Relaxed crystal structures

Pd6Ag5Ga (Immm), relaxed in r2SCAN:
{"group": "Immm", "cell": {"a": 4.367, "b": 6.731, "c": 12.912}, "sites": [["Pd", "4g", 0, 0.2835, 0], ["Pd", "8l", 0, 0.2296, 0.3433], ["Ag", "2b", 0, 0.5, 0.5], ["Ag", "4i", 0, 0, 0.1595], ["Ag", "4j", 0.5, 0, 0.3152], ["Ga", "2c", 0.5, 0.5, 0]]}

Ca2Pd2Ge (C2/c), relaxed in r2SCAN:
{"group": "C2/c", "cell": {"a": 9.716, "b": 5.617, "c": 7.952, "beta": 102.53}, "sites": [["Ca", "8f", 0.1517, 0.1336, 0.1526], ["Pd", "8f", 0.1255, 0.3691, 0.4995], ["Ge", "4e", 0, 0.6315, 0.25]]}

TmPdGa (Pnma), relaxed in r2SCAN:
{"group": "Pnma", "cell": {"a": 6.794, "b": 4.407, "c": 7.549}, "sites": [["Tm", "4c", 0.0151, 0.25, 0.2012], ["Pd", "4c", 0.2799, 0.25, 0.9051], ["Ga", "4c", 0.1799, 0.25, 0.5767]]}
